Relaxed structures: amorphous SiO2/HfO2 with an oxide layer of 50% Dy and 50% Zr

Each slab has the added oxide between SiO2 below and HfO2 above. Learned potentials melted, quenched and relaxed it. DFT then relaxed only its middle, for up to 12 steps.

A slab (Dy4Hf24O110Si24Zr4), relaxed in r2SCAN:
166
Lattice="10.5 0 0 0 10.5 0 0 0 29" pbc="T T F"
O 3.287 2.171 5.125
O 3.533 9.895 5.069
O 1.272 0.677 5.158
O 3.229 7.18 5.418
O 9.991 2.781 5.512
O 2.45 4.68 5.635
Si 2.821 0.724 5.672
O 5.011 3.895 5.812
O 9.232 0.253 5.861
Si 0.002 1.269 5.919
O 7.404 2.807 5.968
Si 3.462 3.5 6.031
Si 3.416 8.642 6.099
Si 2.376 6.126 6.33
Si 8.826 3.444 6.439
O 8.62 5.064 6.538
O 0.836 6.633 6.492
Si 6.089 3.212 6.816
O 1.993 8.897 6.895
O 4.726 8.61 7.032
O 7.237 9.408 6.986
O 6.768 6.92 7.232
Si 8.752 9.887 7.16
O 3.221 0.674 7.278
O 9.786 8.64 7.333
Si 0.744 7.982 7.422
O 0.48 1.343 7.478
O 5.498 1.942 7.638
O 3.233 3.182 7.631
Si 6.188 8.374 7.65
Si 7.53 5.58 7.654
O 3.021 6.167 7.844
O 6.457 4.384 7.867
O 9.069 2.975 7.981
Si 3.953 1.817 8.18
O 8.807 0.345 8.479
Si 9.789 1.639 8.539
O 1.096 7.538 8.975
O 8.003 6.015 9.165
Si 2.421 6.615 9.246
O 6.534 8.33 9.269
O 3.619 1.569 9.715
O 2.091 5.208 9.948
O 10.154 1.864 10.095
O 3.551 7.45 10.057
Si 7.344 7.152 10.174
O 6.003 6.571 11.004
O 7.769 1.452 11.199
O 8.514 7.546 11.198
Si 3.459 1.766 11.32
Si 4.494 7.071 11.319
Si 9.38 1.397 11.459
Si 2.347 4.812 11.492
O 2.94 3.3 11.619
O 4.953 1.419 11.866
O 3.733 5.689 11.921
O 10.149 10.492 11.904
O 2.279 0.832 11.951
Si 6.514 1.964 12.199
O 6.33 3.545 12.265
O 1.099 5.399 12.275
Dy 10.388 7.182 12.357
O 1.557 8.81 12.446
O 4.442 8.109 12.524
Si 1.135 10.376 12.623
O 9.809 2.335 12.698
Dy 5.044 4.715 13.438
O 6.951 1.266 13.571
O 8.566 3.99 14.143
O 9.226 6.555 14.104
Zr 2.997 8.227 14.057
O 3.951 10.097 14.136
Si 9.761 2.905 14.199
O 0.973 0.108 14.265
Dy 6.215 10.039 14.439
O 0.73 3.518 14.457
O 3.445 3.786 14.461
O 1.202 7.314 14.485
O 6.633 5.712 14.632
Si 8.22 5.439 14.723
O 4.086 6.676 14.804
Si 2.097 3.684 15.305
O 9.426 1.921 15.458
Hf 3.476 0.503 15.807
O 7.948 10.321 15.817
Zr 10.167 0.079 15.934
Hf 0.031 6.779 15.928
O 6.541 8.218 15.858
O 5.371 0.893 16.016
O 2.327 2.225 16.146
O 9.768 8.602 16.117
O 2.902 9.012 16.123
O 1.77 5.043 16.199
O 8.771 5.515 16.261
Zr 5.41 6.612 16.267
Dy 7.39 1.57 17.188
O 6.007 4.91 17.172
Hf 7.819 8.837 17.354
O 1.122 0.178 17.485
O 1.175 7.153 17.698
O 9.061 0.155 17.867
O 3.781 6.938 17.853
O 3.587 0.248 17.987
O 8.992 7.137 18.033
O 0.944 3.548 18.108
O 8.462 3.518 18.107
O 3.511 3.64 18.091
Hf 2.515 8.797 18.096
Hf 2.209 5.273 18.218
Hf 7.732 5.406 18.217
O 6.47 7.315 18.215
Hf 2.221 1.969 18.337
O 6.509 10.054 18.358
O 5.995 2.048 18.916
Hf 5.036 0.292 19.429
Hf 10.17 0.08 19.538
Zr 9.977 3.477 19.505
Hf 4.956 3.649 19.474
Hf 5.005 6.911 19.533
Hf 10.303 7.217 19.535
O 1.057 8.926 19.537
O 6.208 5.223 19.74
O 0.894 5.492 19.684
O 3.976 8.826 19.748
O 0.912 1.693 19.778
O 3.626 5.408 19.944
O 3.657 1.891 19.982
O 8.897 5.367 19.97
O 8.979 8.88 20.015
O 8.913 1.762 20.052
O 4.832 0.107 21.619
O 10.083 0.098 21.634
O 4.833 3.605 21.62
O 10.085 3.599 21.636
O 4.834 7.106 21.616
O 10.085 7.102 21.637
O 2.305 0.102 21.815
O 7.557 0.111 21.826
O 2.307 3.605 21.818
O 7.559 3.608 21.825
O 2.304 7.104 21.813
O 7.561 7.109 21.825
Hf 3.424 1.854 22.101
Hf 8.675 1.857 22.12
Hf 3.423 5.357 22.1
Hf 8.676 5.357 22.121
Hf 3.423 8.854 22.098
Hf 8.675 8.86 22.119
Hf 0.843 0.1 23.213
Hf 6.084 0.11 23.208
Hf 0.845 3.601 23.215
Hf 6.085 3.608 23.208
Hf 0.843 7.102 23.215
Hf 6.085 7.109 23.205
O 1.995 1.851 23.633
O 4.794 1.861 23.576
O 7.236 1.861 23.643
O 10.053 1.851 23.589
O 10.048 5.35 23.594
O 1.991 5.356 23.633
O 4.793 5.362 23.575
O 7.233 5.359 23.638
O 1.992 8.849 23.633
O 4.793 8.859 23.572
O 7.233 8.861 23.639
O 10.048 8.858 23.592

A slab (Dy4Hf24O110Si24Zr4), relaxed in r2SCAN:
166
Lattice="10.5 0 0 0 10.5 0 0 0 29" pbc="T T F"
O 6.418 1.572 5.144
O 4.098 6.416 5.145
O 6.151 4.342 5.17
O 1.29 6.825 5.189
O 8.534 3.008 5.316
O 9.166 7.465 5.289
O 7.341 9.453 5.45
O 0.769 2.7 5.715
Si 6.956 3.012 5.713
O 6.619 6.899 5.721
O 4.811 10.078 5.709
O 10.021 4.987 5.778
Si 5.498 5.743 5.777
Si 6.309 0.128 5.903
Si 10.364 6.546 5.919
Si 2.75 7.057 5.884
Si 7.791 7.989 6.003
Si 9.867 3.431 6.124
O 2.774 8.665 6.115
O 2.642 0.963 6.174
Si 3.431 10.082 6.537
Si 2.055 2.389 6.672
O 3.116 3.634 6.692
O 6.863 2.955 7.346
O 5.06 5.32 7.283
O 2.64 6.227 7.277
O 6.517 0.387 7.488
O 10.346 6.828 7.53
Si 3.524 4.917 7.636
O 8.091 8.083 7.611
O 9.66 3.035 7.699
O 3.594 10.123 8.144
O 1.585 2.335 8.23
Si 6.589 1.735 8.373
Si 9.029 7.041 8.45
O 8.13 5.674 8.624
Si 0.189 2.731 8.92
O 5.202 1.974 9.178
O 3.342 4.719 9.205
O 7.697 1.472 9.538
O 6.081 7.176 9.601
Si 3.049 9.886 9.642
O 10.441 1.43 9.794
Si 6.941 5.796 9.799
O 1.449 9.64 9.842
O 0.319 3.971 9.936
O 5.84 4.62 10.016
O 9.481 7.386 9.965
O 6.592 9.748 10.032
O 4.073 8.806 10.269
O 9.27 9.878 10.346
O 3.219 0.822 10.423
Si 0.239 0.033 10.532
Si 7.845 0.162 10.536
Si 4.278 4.623 10.504
Si 5.671 8.488 10.479
Si 4.56 1.765 10.623
O 3.876 3.164 11.129
O 7.749 5.888 11.209
Si 9.164 6.713 11.428
Si 10.43 4.085 11.522
O 3.929 5.707 11.617
O 10.36 5.686 11.809
O 9.077 3.322 11.882
O 5.126 1.236 12.002
O 5.986 8.303 12.027
O 0.631 0.46 12.063
O 7.826 0.526 12.113
O 1.06 3.373 12.513
Dy 2.526 1.537 12.626
O 8.771 7.67 12.651
Dy 9.446 1.727 13.169
Si 4.122 5.901 13.241
O 5.725 5.837 13.528
O 3.554 7.42 13.509
Zr 6.949 7.366 13.536
O 3.364 10.189 13.627
Dy 6.166 0.446 13.718
O 3.281 4.9 14.14
Si 3.96 8.796 14.217
O 5.605 8.843 14.429
O 7.758 1.613 14.635
Dy 1.305 4.154 14.612
O 2.261 1.996 14.7
O 10.396 5.712 14.931
O 10.059 2.796 15.073
O 4.882 0.932 15.438
O 7.859 7.469 15.409
O 3.259 8.856 15.706
Hf 2.917 0.525 15.841
Hf 8.441 2.674 16.159
O 7.994 4.671 16.217
Hf 9.255 6.257 16.303
O 5.552 6.604 16.422
O 1.156 0.253 16.759
O 6.379 2.828 16.825
O 7.082 10.113 16.75
O 1.635 6.752 16.884
Zr 3.629 7.182 16.994
Hf 6.893 8.168 17.15
Hf 5.774 0.983 17.272
Hf 6.203 4.832 17.447
O 3.737 1.131 17.749
O 8.955 8.103 17.744
O 4.914 8.769 17.713
O 9.069 1.768 17.939
O 4.195 5.158 17.961
O 9.917 5.517 18.112
O 7.267 6.25 18.374
Zr 0.274 0.481 18.458
Zr 0.884 7.052 18.691
O 3.017 7.598 18.899
O 7.203 3.858 19.128
O 0.406 9.06 19.125
O 6.276 1.291 19.221
O 1.577 1.525 19.444
O 6.821 8.71 19.365
Hf 3.48 1.635 19.737
Hf 8.658 5.18 19.663
O 1.572 5.508 19.691
Hf 4.803 8.626 19.687
Hf 8.783 8.733 19.699
Hf 8.035 1.999 19.776
Hf 3.466 5.35 19.84
O 9.182 0.194 20.102
O 4.127 3.462 20.254
O 9.448 3.455 20.335
O 9.583 6.974 20.312
O 4.794 6.781 20.427
O 4.25 10.409 20.355
O 3.103 1.72 21.976
O 8.353 1.72 21.979
O 3.103 5.222 21.976
O 8.353 5.22 21.978
O 3.104 8.72 21.975
O 8.354 8.718 21.978
O 0.381 1.717 22.178
O 5.632 1.719 22.174
O 0.381 5.216 22.176
O 5.632 5.218 22.173
O 0.382 8.717 22.175
O 5.631 8.719 22.172
Hf 4.52 3.469 22.459
Hf 9.769 3.466 22.464
Hf 4.519 6.969 22.458
Hf 9.769 6.966 22.463
Hf 4.521 10.47 22.46
Hf 9.771 10.465 22.463
Hf 1.857 1.716 23.563
Hf 7.106 1.717 23.563
Hf 1.857 5.216 23.563
Hf 7.106 5.218 23.563
Hf 1.858 8.715 23.562
Hf 7.105 8.718 23.562
O 3.152 3.468 23.931
O 8.402 3.469 23.937
O 3.153 6.969 23.934
O 8.402 6.969 23.938
O 3.154 10.468 23.932
O 8.402 10.467 23.936
O 0.711 3.467 23.991
O 5.961 3.47 23.987
O 0.713 6.966 23.988
O 5.961 6.969 23.985
O 0.712 10.465 23.988
O 5.961 10.469 23.985

A slab (Dy4Hf24O110Si24Zr4), relaxed in r2SCAN:
166
Lattice="10.5 0 0 0 10.5 0 0 0 29" pbc="T T F"
O 2.559 4.74 5.117
O 4.433 6.752 5.131
O 5.259 4.156 5.187
O 10.474 4.151 5.454
Si 4.066 5.213 5.565
O 2.59 8.597 5.564
O 5.133 9.379 5.627
O 5.955 1.586 5.672
O 10.284 9.016 5.842
O 7.864 3.404 5.865
Si 4.122 8.143 5.97
Si 6.244 3.152 6.051
Si 1.242 4.993 6.069
O 0.971 6.608 6.1
O 7.634 10.082 6.128
Si 6.064 0.06 6.285
Si 1.165 8.214 6.271
Si 9.262 3.897 6.529
Si 8.955 9.348 6.767
O 3.843 5.244 7.164
O 9.126 5.378 7.171
O 8.441 7.936 7.341
O 5.896 3.523 7.597
O 1.379 4.453 7.62
O 4.256 7.725 7.568
O 9.848 2.943 7.743
O 5.434 0.229 7.785
O 1.408 8.662 7.804
O 6.817 6.023 7.945
Si 8.358 6.497 8.021
O 9.446 10.3 7.981
Si 3.867 6.323 8.358
Si 0.545 3.571 8.718
Si 6.134 4.733 8.658
Si 4.518 0.183 9.09
O 3.34 9.608 9.131
O 3.911 1.665 9.223
O 2.643 6.865 9.235
Si 2.207 8.46 9.184
Si 8.772 0.224 9.437
O 7.63 1.423 9.44
O 4.87 5.509 9.359
O 9.229 6.646 9.382
O 1.408 2.428 9.481
O 7.173 4.072 9.674
O 10.417 4.376 9.999
O 7.882 9.384 10.023
Si 2.854 2.275 10.262
O 9.948 0.493 10.433
O 5.428 10.272 10.385
Si 7.242 2.655 10.515
O 1.484 8.617 10.606
Si 9.717 5.756 10.655
Si 6.524 9.22 10.808
O 3.223 3.689 10.9
O 5.814 2.587 11.281
O 2.595 1.206 11.478
Dy 10.398 2.177 11.623
O 8.404 2.736 11.574
O 8.487 5.634 11.601
O 0.438 6.403 11.595
O 6.169 8.152 11.862
Si 1.324 7.774 11.984
Zr 4.522 3.634 12.467
O 2.558 7.023 12.738
Si 3.193 0.666 12.953
O 10.352 3.948 13.025
O 5.407 5.288 12.972
O 0.483 8.766 12.96
O 3.615 9.644 13.001
Dy 7.491 5.655 13.409
O 9.722 1.241 13.479
O 4.336 1.71 13.49
Zr 1.302 5.191 13.617
Dy 4.698 7.855 13.617
O 2.822 3.943 13.674
O 1.853 1.001 13.89
Zr 0.261 10.192 14.305
O 7.164 7.51 14.479
Hf 9.56 2.957 14.714
O 8.083 4.18 14.762
O 6.029 9.735 14.898
O 0.994 6.501 15.038
O 0.814 3.742 15.302
O 4.104 6.396 15.341
Zr 2.47 2.564 15.459
Si 7.21 8.78 15.459
O 8.695 9.701 15.467
Dy 5.558 1.27 15.613
O 4.391 3.233 15.703
O 10.347 1.164 15.901
O 7.847 1.761 15.931
O 1.386 9.367 15.857
O 3.42 0.696 15.979
Hf 2.363 7.1 16.31
Si 8.909 0.605 16.366
O 3.658 8.668 16.565
Hf 4.611 4.967 16.681
Si 2.691 9.953 16.695
O 7.059 8.373 17.002
O 2.741 5.271 17.262
O 2.144 2.459 17.412
O 6.105 3.871 17.748
O 5.934 1.115 17.769
O 8.808 0.528 17.95
O 9.243 3.56 18.03
O 5.325 6.261 18.078
O 1.794 7.391 18.23
Hf 7.533 2.566 18.283
O 2.261 10.302 18.263
Hf 6.203 7.978 18.735
Hf 1.976 1.907 19.222
O 4.603 9.129 19.225
Hf 2.243 5.44 19.351
O 3.889 4.287 19.536
Hf 5.546 0.364 19.562
O 1.064 3.714 19.617
Hf 5.819 4.932 19.602
Hf 2.264 8.681 19.621
O 7.326 9.39 19.63
Hf 9.264 10.161 19.726
Hf 9.646 4.422 19.778
O 7.55 3.927 19.887
O 0.293 8.975 19.859
O 0.18 1.245 20.015
O 3.809 1.38 20.029
O 7.304 1.413 20.037
O 0.233 6.086 19.956
O 7.002 6.621 20.015
O 3.422 6.944 20.126
O 2.034 0.091 21.691
O 5.533 0.092 21.691
O 9.036 0.092 21.691
O 2.033 5.342 21.689
O 5.534 5.343 21.689
O 9.035 5.342 21.688
O 2.034 2.617 21.883
O 5.534 2.618 21.885
O 9.032 2.618 21.883
O 2.033 7.869 21.881
O 5.534 7.869 21.884
O 9.034 7.868 21.883
Hf 0.282 1.502 22.172
Hf 3.783 1.502 22.174
Hf 7.283 1.503 22.174
Hf 0.283 6.753 22.171
Hf 3.783 6.754 22.171
Hf 7.283 6.754 22.172
Hf 2.034 4.088 23.272
Hf 5.534 4.089 23.272
Hf 9.034 4.089 23.272
Hf 2.034 9.338 23.273
Hf 5.535 9.339 23.274
Hf 9.035 9.338 23.274
O 0.284 0.133 23.648
O 3.784 0.132 23.649
O 7.284 0.131 23.648
O 0.283 5.383 23.645
O 3.783 5.383 23.645
O 7.285 5.382 23.645
O 0.283 2.942 23.695
O 3.784 2.942 23.698
O 7.283 2.941 23.701
O 0.284 8.191 23.697
O 3.783 8.191 23.697
O 7.284 8.19 23.699

A slab (Dy4Hf24O110Si24Zr4), relaxed in r2SCAN:
166
Lattice="10.5 0 0 0 10.5 0 0 0 29" pbc="T T F"
O 8.712 0.802 5.205
O 0.924 1.578 5.32
O 3.571 0.845 5.372
O 9.361 3.34 5.447
O 3.072 6.178 5.361
O 2.744 3.464 5.461
O 8.337 8.736 5.647
O 6.132 10.405 5.604
Si 9.87 1.815 5.785
O 0.664 5.128 5.769
O 4.128 8.732 5.831
Si 2.43 1.911 5.889
O 8.807 6.131 5.857
Si 7.721 10.218 5.949
Si 2.249 4.91 6.01
Si 4.583 10.281 6.13
Si 9.651 4.77 6.191
Si 3.612 7.319 6.418
Si 8.448 7.494 6.687
O 4.711 6.505 7.296
O 9.931 1.533 7.389
O 7.008 7.413 7.381
O 2.352 7.602 7.427
O 2.51 1.845 7.516
O 2.392 4.998 7.635
O 7.852 10.403 7.561
O 4.439 0.126 7.733
O 9.295 4.494 7.764
O 9.434 7.773 7.965
O 7.606 2.42 8.057
O 6.715 4.896 8.146
Si 8.604 1.15 8.242
Si 6.062 6.389 8.156
Si 3.667 1.329 8.535
Si 7.96 3.932 8.516
Si 2.115 6.365 8.466
O 4.771 2.489 8.911
O 0.653 6.331 9.073
Si 10.216 7.604 9.337
O 2.685 0.453 9.596
O 5.906 7.098 9.58
O 0.646 8.922 9.661
O 8.974 1.04 9.781
O 3.009 6.319 9.856
O 8.379 4.329 10.064
O 4.88 4.612 10.432
O 9.167 7.032 10.437
Si 1.56 10.084 10.406
Si 4.876 2.99 10.476
Si 8.604 5.616 11.054
Si 3.848 5.686 11.082
Si 6.204 7.198 11.142
O 0.485 0.487 11.222
O 6.143 2.33 11.199
O 3.491 2.566 11.238
Si 9.535 1.22 11.291
O 7.135 5.989 11.63
O 6.848 8.616 11.576
O 2.341 9.386 11.657
O 4.706 6.942 11.774
O 9.916 2.653 11.925
O 8.351 0.683 12.258
O 9.494 5.283 12.352
O 3.275 5.069 12.476
Zr 6.733 1.67 13.008
Zr 3.147 2.931 13.12
Si 6.815 8.983 13.157
Si 2.238 9.835 13.202
O 5.82 10.267 13.329
Zr 9.647 3.765 13.529
O 2.84 0.818 13.578
O 4.994 2.909 13.68
O 1.335 3.798 13.799
O 7.702 3.294 13.851
O 6.216 7.684 13.93
O 0.721 9.558 13.864
O 8.276 9.172 13.956
Dy 4.126 6.66 14.11
O 3.165 8.83 14.07
O 1.669 6.592 14.378
Si 9.702 9.835 14.586
Si 1.383 5.065 14.893
O 9.568 0.865 14.995
Zr 4.493 0.184 15.18
O 6.378 1.367 15.178
O 10.294 4.978 15.291
O 5.292 5.187 15.424
Hf 6.284 3.37 15.563
Hf 1.65 8.206 15.743
O 9.947 8.726 15.779
O 2.625 4.71 15.852
O 3.994 1.923 16.045
Dy 7.095 8.033 15.964
O 5.28 9.09 16.005
O 3.422 7.192 16.228
O 8.065 3.569 16.526
O 2.752 9.696 16.477
Dy 9.108 1.574 17.075
Hf 4.078 5.314 17.209
O 7.833 9.91 17.268
Dy 9.517 5.072 17.434
O 5.74 6.981 17.539
O 8.362 7.02 17.481
O 0.736 7.333 17.485
O 0.147 3.187 17.618
O 5.588 3.548 17.566
Hf 4.17 8.557 17.772
O 0.03 10.435 17.784
O 5.008 0.084 17.933
Hf 4.135 2.016 18.022
Hf 9.425 8.711 17.981
O 3.074 3.839 18.291
O 3.32 6.576 18.575
O 7.69 1.695 18.812
O 2.449 1.482 18.89
O 7.98 5.049 19.074
O 2.559 8.944 19.067
Hf 6.686 10.387 19.06
Hf 1.304 3.287 19.174
Hf 6.854 6.842 19.225
Hf 6.75 3.502 19.34
Hf 1.621 7.092 19.336
Hf 1.241 10.484 19.328
O 7.861 8.685 19.411
O 0.539 5.244 19.471
O 5.359 8.608 19.56
O 5.333 1.867 19.695
O 5.512 5.203 19.672
O 0.092 8.634 19.696
O 0.112 1.697 19.769
O 3.561 3.444 21.263
O 8.815 3.462 21.262
O 3.566 6.933 21.268
O 8.818 6.962 21.261
O 3.56 10.457 21.272
O 8.812 10.451 21.27
O 6.089 3.453 21.45
O 0.837 3.455 21.464
O 6.091 6.95 21.452
O 0.845 6.956 21.461
O 0.838 10.453 21.477
O 6.084 10.454 21.466
Hf 4.97 5.2 21.746
Hf 10.225 5.208 21.748
Hf 4.977 8.699 21.75
Hf 4.968 1.705 21.752
Hf 10.226 1.705 21.755
Hf 10.225 8.703 21.759
Hf 7.554 3.457 22.843
Hf 7.559 6.953 22.843
Hf 2.309 3.451 22.851
Hf 2.309 6.947 22.853
Hf 2.31 10.451 22.86
Hf 7.557 10.455 22.851
O 3.599 1.704 23.228
O 8.845 1.712 23.216
O 3.599 5.191 23.223
O 8.846 5.212 23.213
O 3.601 8.695 23.216
O 8.849 8.704 23.226
O 1.158 1.706 23.285
O 6.406 1.71 23.275
O 1.156 5.206 23.28
O 6.404 5.204 23.272
O 1.161 8.697 23.29
O 6.41 8.701 23.274

A slab (Dy4Hf24O110Si24Zr4), relaxed in r2SCAN:
166
Lattice="10.5 0 0 0 10.5 0 0 0 29" pbc="T T F"
O 4.519 5.859 5.095
O 6.736 7.377 5.234
O 4.384 8.617 5.196
O 4.951 3.143 5.429
O 5.227 0.574 5.631
O 8.844 5.83 5.572
Si 5.155 7.275 5.617
O 8.979 3.137 5.771
O 2.621 10.382 5.883
O 0.638 4.596 6.028
Si 4.517 4.554 6.086
Si 4.161 9.939 6.103
Si 8.043 7.101 6.168
O 9.036 8.365 6.23
O 8.569 0.456 6.277
O 1.422 2.11 6.338
Si 9.541 4.578 6.287
Si 5.426 1.963 6.446
Si 8.461 1.982 6.793
O 3.075 4.313 6.779
Si 1.598 0.597 6.919
Si 1.624 3.633 6.893
O 6.899 2.22 7.012
Si 9.264 9.726 7.067
O 0.322 10.137 7.112
O 5.689 4.797 7.192
O 5.017 7.252 7.244
O 7.51 6.721 7.666
O 4.37 9.854 7.742
O 4.508 1.939 7.8
O 9.303 4.631 7.921
Si 6.006 6.187 7.965
O 9.339 2.092 8.174
O 2.257 0.732 8.397
O 1.1 3.578 8.446
O 8.564 9.489 8.534
Si 3.866 0.668 8.584
Si 10.008 3.449 8.806
O 5.966 6.042 9.566
O 4.179 0.432 10.144
Si 8.659 9.219 10.094
O 9.607 3.473 10.331
O 7.517 8.134 10.303
O 10.122 8.567 10.371
Si 6.844 6.742 10.727
O 8.525 10.431 11.211
O 7.961 5.744 11.352
Si 4.308 0.481 11.784
O 5.827 7.249 11.843
Si 9.395 3.18 11.897
O 1.537 7.635 11.882
Si 0.094 8.298 11.873
O 5.311 1.728 12.021
O 10.191 1.784 12.219
O 5.13 9.677 12.396
Si 9.392 0.397 12.527
O 7.936 2.98 12.528
O 2.927 0.549 12.588
O 10.017 4.551 12.565
Si 8.947 5.796 12.645
O 9.637 7.257 12.654
O 0.055 9.72 12.72
O 3.366 6.246 12.767
Si 5.965 8.434 12.937
O 5.594 4.902 13.135
Zr 6.005 2.977 13.325
Si 2.131 7.128 13.296
O 7.421 8.748 13.546
Si 4.605 5.97 13.759
O 8.787 0.509 14.041
O 8.148 5.606 14.026
O 5.213 7.52 14.116
O 4.126 2.765 14.323
O 1.293 6.175 14.35
O 2.237 8.45 14.256
Dy 1.837 0.321 14.4
O 0.691 2.227 15.101
Dy 1.925 4.08 15.133
O 6.65 2.393 15.218
O 4.013 5.648 15.231
Zr 8.48 9.209 15.24
Si 8.555 5.81 15.595
Dy 8.975 2.269 15.665
O 9.286 7.279 15.672
O 0.214 9.476 15.85
O 3.427 0.459 15.999
O 9.608 4.611 16.013
Zr 1.29 7.602 15.988
Zr 4.724 2.128 16.087
O 6.772 9.023 16.212
O 7.078 5.731 16.345
Dy 5.191 7.293 16.308
O 3.232 3.344 16.652
O 3.083 8.227 16.807
O 8.665 0.341 16.907
O 1.542 5.488 17.146
O 5.292 0.678 17.747
Hf 3.526 10.014 17.821
O 8.591 3.203 17.874
O 5.356 3.295 17.931
O 0.741 8.043 17.885
O 4.992 5.838 18.024
Hf 10.271 9.855 17.96
O 1.63 0.18 18.145
O 8.589 8.63 18.141
Hf 10.368 4.654 18.231
O 5.192 8.614 18.157
Hf 6.897 9.812 18.201
Hf 3.301 4.515 18.275
Hf 6.851 4.826 18.287
O 8.67 5.768 18.287
O 1.473 3.273 18.407
O 10.146 0.929 19.378
O 7.03 0.927 19.519
O 3.495 0.955 19.519
Hf 5.226 2.034 19.53
Hf 1.586 1.74 19.587
Hf 8.61 2.214 19.624
O 3.118 6.172 19.577
Hf 4.947 7.266 19.637
Hf 8.674 7.29 19.623
Hf 1.565 7.473 19.617
O 0.092 6.107 19.69
O 6.769 6.25 19.744
O 3.575 3.476 19.986
O 6.873 3.51 20.025
O 3.29 8.718 19.95
O 6.866 8.748 20.029
O 10.152 3.518 20.071
O 10.345 8.756 20.067
O 1.6 2.328 21.701
O 5.092 2.326 21.702
O 8.587 2.326 21.703
O 1.597 7.584 21.676
O 5.09 7.58 21.68
O 8.588 7.581 21.677
O 1.597 4.855 21.886
O 5.092 4.853 21.896
O 8.593 4.852 21.892
O 1.599 10.111 21.874
O 5.101 10.109 21.877
O 8.597 10.11 21.875
Hf 3.344 3.737 22.188
Hf 6.842 3.739 22.189
Hf 10.345 3.74 22.183
Hf 3.348 8.992 22.156
Hf 6.847 8.991 22.159
Hf 10.347 8.995 22.154
Hf 1.6 1.071 23.278
Hf 5.099 1.071 23.281
Hf 8.597 1.07 23.28
Hf 1.596 6.333 23.265
Hf 5.092 6.333 23.272
Hf 8.594 6.333 23.267
O 3.342 7.624 23.633
O 6.841 7.625 23.635
O 10.344 7.625 23.626
O 3.346 2.365 23.663
O 6.841 2.367 23.664
O 10.346 2.366 23.653
O 3.341 5.183 23.708
O 6.844 5.185 23.707
O 10.346 5.185 23.701
O 3.35 10.421 23.692
O 6.851 10.422 23.698
O 10.348 10.422 23.692
